Relaxed structures from a DFT study of BBr3 adsorbed on bare Cu(111)

They can include metastable forms and reference structures, such as a clean host or a free molecule. Learned potentials proposed many of the starting structures, and made any amorphous part.

A slab (BBr3Cu64), relaxed in r2SCAN+rVV10 with the first 32 atoms held:
68
Lattice="10.07 0 0 -5.035 8.7209 0 0 0 27" pbc="T T F"
Cu 0 1.454 5
Cu 2.518 1.454 5
Cu 5.035 1.454 5
Cu 7.553 1.454 5
Cu -1.259 3.634 5
Cu 1.259 3.634 5
Cu 3.776 3.634 5
Cu 6.294 3.634 5
Cu -2.518 5.814 5
Cu 0 5.814 5
Cu 2.518 5.814 5
Cu 5.035 5.814 5
Cu -3.776 7.994 5
Cu -1.259 7.994 5
Cu 1.259 7.994 5
Cu 3.776 7.994 5
Cu 1.259 0.727 7.056
Cu 3.776 0.727 7.056
Cu 6.294 0.727 7.056
Cu 8.811 0.727 7.056
Cu 0 2.907 7.056
Cu 2.518 2.907 7.056
Cu 5.035 2.907 7.056
Cu 7.553 2.907 7.056
Cu -1.259 5.087 7.056
Cu 1.259 5.087 7.056
Cu 3.776 5.087 7.056
Cu 6.294 5.087 7.056
Cu -2.518 7.267 7.056
Cu 0 7.267 7.056
Cu 2.518 7.267 7.056
Cu 5.035 7.267 7.056
Cu 2.495 0.007 9.096
Cu 4.99 0.012 9.108
Cu 7.522 0.017 9.088
Cu 10.044 0.015 9.079
Cu 1.221 2.217 9.105
Cu 3.745 2.197 9.092
Cu 6.264 2.197 9.088
Cu 8.781 2.199 9.089
Cu -0.035 4.389 9.119
Cu 2.493 4.375 9.084
Cu 5.005 4.378 9.092
Cu 7.519 4.393 9.108
Cu -1.274 6.549 9.138
Cu 1.217 6.556 9.12
Cu 3.726 6.554 9.106
Cu 6.276 6.556 9.096
Cu -0.045 1.467 11.109
Cu 2.481 1.486 11.098
Cu 5.002 1.493 11.123
Cu 7.511 1.477 11.124
Cu -1.32 3.62 11.099
Cu 3.755 3.646 11.131
Cu 6.243 3.642 11.123
Cu 4.988 5.829 11.098
Cu -3.842 8.032 11.1
Cu 3.742 8.025 11.108
Cu 1.239 8.053 11.098
Cu 1.243 3.661 11.173
Cu -2.593 5.806 11.162
Cu 2.486 5.813 11.175
Cu -1.29 8.062 11.161
Cu -0.006 5.817 11.278
B 1.401 4.999 12.79
Br -1.559 6.715 13.206
Br 0.649 3.541 13.911
Br 2.292 6.379 13.909

A slab (BBr3Cu64), relaxed in r2SCAN+rVV10 with the first 32 atoms held:
68
Lattice="10.07 0 0 -5.035 8.7209 0 0 0 27" pbc="T T F"
Cu 0 1.454 5
Cu 2.518 1.454 5
Cu 5.035 1.454 5
Cu 7.553 1.454 5
Cu -1.259 3.634 5
Cu 1.259 3.634 5
Cu 3.776 3.634 5
Cu 6.294 3.634 5
Cu -2.518 5.814 5
Cu 0 5.814 5
Cu 2.518 5.814 5
Cu 5.035 5.814 5
Cu -3.776 7.994 5
Cu -1.259 7.994 5
Cu 1.259 7.994 5
Cu 3.776 7.994 5
Cu 1.259 0.727 7.056
Cu 3.776 0.727 7.056
Cu 6.294 0.727 7.056
Cu 8.811 0.727 7.056
Cu 0 2.907 7.056
Cu 2.518 2.907 7.056
Cu 5.035 2.907 7.056
Cu 7.553 2.907 7.056
Cu -1.259 5.087 7.056
Cu 1.259 5.087 7.056
Cu 3.776 5.087 7.056
Cu 6.294 5.087 7.056
Cu -2.518 7.267 7.056
Cu 0 7.267 7.056
Cu 2.518 7.267 7.056
Cu 5.035 7.267 7.056
Cu 2.499 0.018 9.108
Cu 5.001 0.019 9.113
Cu 7.511 0.012 9.117
Cu 10.041 0.011 9.068
Cu 1.216 2.198 9.097
Cu 3.756 2.193 9.106
Cu 6.268 2.184 9.126
Cu 8.781 2.204 9.091
Cu -0.039 4.374 9.103
Cu 2.486 4.379 9.075
Cu 4.999 4.379 9.085
Cu 7.528 4.37 9.098
Cu -1.289 6.572 9.112
Cu 1.223 6.571 9.109
Cu 3.744 6.578 9.117
Cu 6.259 6.556 9.094
Cu -0.007 1.448 11.138
Cu 2.456 1.494 11.11
Cu 1.223 3.662 11.115
Cu 3.724 3.675 11.119
Cu 6.237 3.676 11.104
Cu -2.573 5.829 11.116
Cu -0.043 5.812 11.114
Cu 2.475 5.823 11.112
Cu 4.99 5.832 11.118
Cu -3.811 8.002 11.109
Cu 4.984 1.514 11.168
Cu 7.529 1.461 11.158
Cu -1.303 3.676 11.155
Cu -1.33 7.991 11.172
Cu 1.217 7.992 11.169
Cu 3.733 8.031 11.189
B 8.928 0.83 12.721
Br 4.941 0.061 13.192
Br 8.361 2.504 13.708
Br 4.057 8.031 13.974

A slab (BBr3Cu64), relaxed in rev-vdW-DF2 with the first 32 atoms held:
68
Lattice="10.204 0 0 -5.102 8.8369 0 0 0 27.3591" pbc="T T F"
Cu 0 1.473 5.066
Cu 2.551 1.473 5.066
Cu 5.102 1.473 5.066
Cu 7.653 1.473 5.066
Cu -1.276 3.682 5.066
Cu 1.276 3.682 5.066
Cu 3.826 3.682 5.066
Cu 6.378 3.682 5.066
Cu -2.551 5.891 5.066
Cu 0 5.891 5.066
Cu 2.551 5.891 5.066
Cu 5.102 5.891 5.066
Cu -3.826 8.1 5.066
Cu -1.276 8.1 5.066
Cu 1.276 8.1 5.066
Cu 3.826 8.1 5.066
Cu 1.276 0.737 7.15
Cu 3.826 0.737 7.15
Cu 6.378 0.737 7.15
Cu 8.928 0.737 7.15
Cu 0 2.946 7.15
Cu 2.551 2.946 7.15
Cu 5.102 2.946 7.15
Cu 7.653 2.946 7.15
Cu -1.276 5.155 7.15
Cu 1.276 5.155 7.15
Cu 3.826 5.155 7.15
Cu 6.378 5.155 7.15
Cu -2.551 7.364 7.15
Cu 0 7.364 7.15
Cu 2.552 7.364 7.15
Cu 5.102 7.364 7.15
Cu 2.533 0.008 9.228
Cu 5.059 0.013 9.226
Cu 7.621 0.019 9.199
Cu 10.172 0.018 9.199
Cu 1.24 2.226 9.206
Cu 3.797 2.222 9.213
Cu 6.347 2.227 9.204
Cu 8.896 2.227 9.199
Cu 2.519 4.437 9.212
Cu 5.076 4.438 9.213
Cu 7.62 4.449 9.226
Cu -0.033 4.45 9.225
Cu 1.232 6.641 9.224
Cu 3.794 6.65 9.207
Cu 6.362 6.638 9.229
Cu -1.309 6.647 9.258
Cu -1.316 3.661 11.238
Cu -3.909 8.148 11.242
Cu 1.273 8.147 11.238
Cu -0.046 1.496 11.268
Cu 2.503 1.508 11.256
Cu 5.066 1.508 11.256
Cu 7.61 1.497 11.267
Cu 1.24 3.694 11.257
Cu 3.787 3.705 11.271
Cu 6.329 3.695 11.256
Cu -0.053 5.922 11.348
Cu 2.523 5.916 11.257
Cu 5.048 5.915 11.256
Cu 3.783 8.128 11.268
Cu -2.584 5.921 11.357
Cu -1.318 8.114 11.356
B -1.323 6.659 13.106
Br -2.974 5.675 13.893
Br 0.355 5.71 13.888
Br -1.329 8.582 13.89

A slab (BBr3Cu64), relaxed in vdW-DF2 with the first 32 atoms held:
68
Lattice="10.6168 0 0 -5.3084 9.1944 0 0 0 28.4661" pbc="T T F"
Cu 0 1.533 5.271
Cu 2.655 1.533 5.271
Cu 5.308 1.533 5.271
Cu 7.963 1.533 5.271
Cu -1.327 3.831 5.271
Cu 1.327 3.831 5.271
Cu 3.981 3.831 5.271
Cu 6.636 3.831 5.271
Cu -2.655 6.13 5.271
Cu 0 6.13 5.271
Cu 2.655 6.13 5.271
Cu 5.308 6.13 5.271
Cu -3.981 8.428 5.271
Cu -1.327 8.428 5.271
Cu 1.327 8.428 5.271
Cu 3.981 8.428 5.271
Cu 1.327 0.766 7.439
Cu 3.981 0.766 7.439
Cu 6.636 0.766 7.439
Cu 9.289 0.766 7.439
Cu 0 3.065 7.439
Cu 2.655 3.065 7.439
Cu 5.308 3.065 7.439
Cu 7.963 3.065 7.439
Cu -1.327 5.363 7.439
Cu 1.327 5.363 7.439
Cu 3.981 5.363 7.439
Cu 6.636 5.363 7.439
Cu -2.655 7.662 7.439
Cu 0 7.662 7.439
Cu 2.655 7.662 7.439
Cu 5.308 7.662 7.439
Cu -0.007 0.011 9.602
Cu 5.27 0.018 9.606
Cu 7.942 0.017 9.567
Cu 1.3 2.314 9.568
Cu 3.971 2.303 9.594
Cu 6.598 2.3 9.602
Cu 9.265 2.312 9.567
Cu -0.031 4.629 9.602
Cu 2.629 4.609 9.574
Cu 5.287 4.611 9.574
Cu 7.941 4.607 9.567
Cu -1.343 6.921 9.607
Cu 1.287 6.904 9.593
Cu 3.957 6.911 9.574
Cu 6.613 6.924 9.594
Cu -2.673 9.193 9.603
Cu 7.957 1.548 11.722
Cu -0.035 1.563 11.723
Cu 2.604 1.588 11.679
Cu -1.36 3.828 11.724
Cu 1.304 3.845 11.724
Cu 6.609 3.847 11.725
Cu 3.955 3.865 11.72
Cu -2.704 6.096 11.682
Cu 2.646 6.138 11.721
Cu 5.27 6.134 11.722
Cu 1.352 8.445 11.679
Cu 3.956 8.441 11.725
Cu 5.303 1.576 11.795
Cu -0.013 6.117 11.792
Cu -4.033 8.44 11.791
Cu -1.35 8.445 11.807
B -1.366 8.455 13.913
Br 4.89 0.986 14.576
Br -0.346 6.772 14.583
Br -3.33 8.409 14.587

The free adsorbate (BBr3), relaxed in rev-vdW-DF2:
4
BBr3
B 0 -0.001 0
Br 0.513 -1.179 -1.409
Br 0.028 1.885 -0.278
Br -0.542 -0.705 1.687

The free adsorbate (BBr3), relaxed in vdW-DF2:
4
BBr3
B 0 0 0
Br 0.519 -1.193 -1.425
Br 0.029 1.908 -0.282
Br -0.548 -0.715 1.707

A slab (BBr3Cu64), relaxed in rev-vdW-DF2 with the first 32 atoms held:
68
Lattice="10.204 0 0 -5.102 8.8369 0 0 0 27.3591" pbc="T T F"
Cu 0 1.473 5.066
Cu 2.551 1.473 5.066
Cu 5.102 1.473 5.066
Cu 7.653 1.473 5.066
Cu -1.276 3.682 5.066
Cu 1.276 3.682 5.066
Cu 3.826 3.682 5.066
Cu 6.378 3.682 5.066
Cu -2.551 5.891 5.066
Cu 0 5.891 5.066
Cu 2.551 5.891 5.066
Cu 5.102 5.891 5.066
Cu -3.826 8.1 5.066
Cu -1.276 8.1 5.066
Cu 1.276 8.1 5.066
Cu 3.826 8.1 5.066
Cu 1.276 0.737 7.15
Cu 3.826 0.737 7.15
Cu 6.378 0.737 7.15
Cu 8.928 0.737 7.15
Cu 0 2.946 7.15
Cu 2.551 2.946 7.15
Cu 5.102 2.946 7.15
Cu 7.653 2.946 7.15
Cu -1.276 5.155 7.15
Cu 1.276 5.155 7.15
Cu 3.826 5.155 7.15
Cu 6.378 5.155 7.15
Cu -2.551 7.364 7.15
Cu 0 7.364 7.15
Cu 2.552 7.364 7.15
Cu 5.102 7.364 7.15
Cu 2.536 0.017 9.225
Cu 5.07 0.018 9.233
Cu 7.613 0.009 9.232
Cu 10.177 0.011 9.187
Cu 1.233 2.224 9.217
Cu 3.81 2.221 9.225
Cu 6.354 2.21 9.245
Cu 8.902 2.231 9.21
Cu -0.035 4.43 9.219
Cu 2.523 4.436 9.193
Cu 5.068 4.436 9.203
Cu 7.63 4.426 9.215
Cu 6.345 6.641 9.211
Cu -1.303 6.658 9.231
Cu 1.242 6.656 9.228
Cu 3.797 6.666 9.237
Cu 6.327 3.721 11.25
Cu -0.003 1.465 11.294
Cu 2.494 1.511 11.256
Cu 5.059 1.535 11.316
Cu 7.633 1.473 11.303
Cu -1.316 3.723 11.297
Cu 1.246 3.709 11.261
Cu 3.78 3.722 11.268
Cu -2.603 5.904 11.264
Cu -0.037 5.886 11.26
Cu 2.515 5.899 11.26
Cu 5.061 5.91 11.265
Cu -3.856 8.106 11.253
Cu -1.345 8.093 11.318
Cu 1.239 8.095 11.311
Cu 3.788 8.139 11.335
B 9.022 0.862 12.88
Br 5.005 0.055 13.354
Br 8.559 2.563 13.885
Br 4.077 8.182 14.147

A slab (BBr3Cu64), relaxed in vdW-DF2 with the first 32 atoms held:
68
Lattice="10.6168 0 0 -5.3084 9.1944 0 0 0 28.4661" pbc="T T F"
Cu 0 1.533 5.271
Cu 2.655 1.533 5.271
Cu 5.308 1.533 5.271
Cu 7.963 1.533 5.271
Cu -1.327 3.831 5.271
Cu 1.327 3.831 5.271
Cu 3.981 3.831 5.271
Cu 6.636 3.831 5.271
Cu -2.655 6.13 5.271
Cu 0 6.13 5.271
Cu 2.655 6.13 5.271
Cu 5.308 6.13 5.271
Cu -3.981 8.428 5.271
Cu -1.327 8.428 5.271
Cu 1.327 8.428 5.271
Cu 3.981 8.428 5.271
Cu 1.327 0.766 7.439
Cu 3.981 0.766 7.439
Cu 6.636 0.766 7.439
Cu 9.289 0.766 7.439
Cu 0 3.065 7.439
Cu 2.655 3.065 7.439
Cu 5.308 3.065 7.439
Cu 7.963 3.065 7.439
Cu -1.327 5.363 7.439
Cu 1.327 5.363 7.439
Cu 3.981 5.363 7.439
Cu 6.636 5.363 7.439
Cu -2.655 7.662 7.439
Cu 0 7.662 7.439
Cu 2.655 7.662 7.439
Cu 5.308 7.662 7.439
Cu 2.655 0.011 9.597
Cu 5.29 0.015 9.616
Cu 7.937 0.019 9.628
Cu 10.581 0.026 9.591
Cu 1.279 2.301 9.596
Cu 3.981 2.294 9.608
Cu 6.635 2.282 9.639
Cu 9.271 2.316 9.561
Cu -0.02 4.603 9.573
Cu 2.638 4.602 9.558
Cu 5.288 4.602 9.569
Cu 7.946 4.604 9.574
Cu -1.341 6.934 9.6
Cu 1.307 6.922 9.59
Cu 3.963 6.915 9.582
Cu 6.609 6.907 9.57
Cu 2.574 1.568 11.704
Cu 3.955 3.849 11.729
Cu -1.351 3.922 11.713
Cu 1.326 3.858 11.715
Cu 6.606 3.871 11.715
Cu -2.7 6.146 11.712
Cu -0.012 6.119 11.695
Cu 2.634 6.106 11.719
Cu 5.292 6.117 11.724
Cu 3.971 8.348 11.739
Cu -4.012 8.433 11.697
Cu 1.33 8.402 11.746
Cu -0.043 1.577 11.847
Cu 5.327 1.609 11.788
Cu 8.036 1.576 11.829
Cu -1.411 8.409 11.786
B 9.346 1.578 13.582
Br 5.205 0.031 13.898
Br 4.022 9.063 14.645
Br -1.348 3.185 14.763
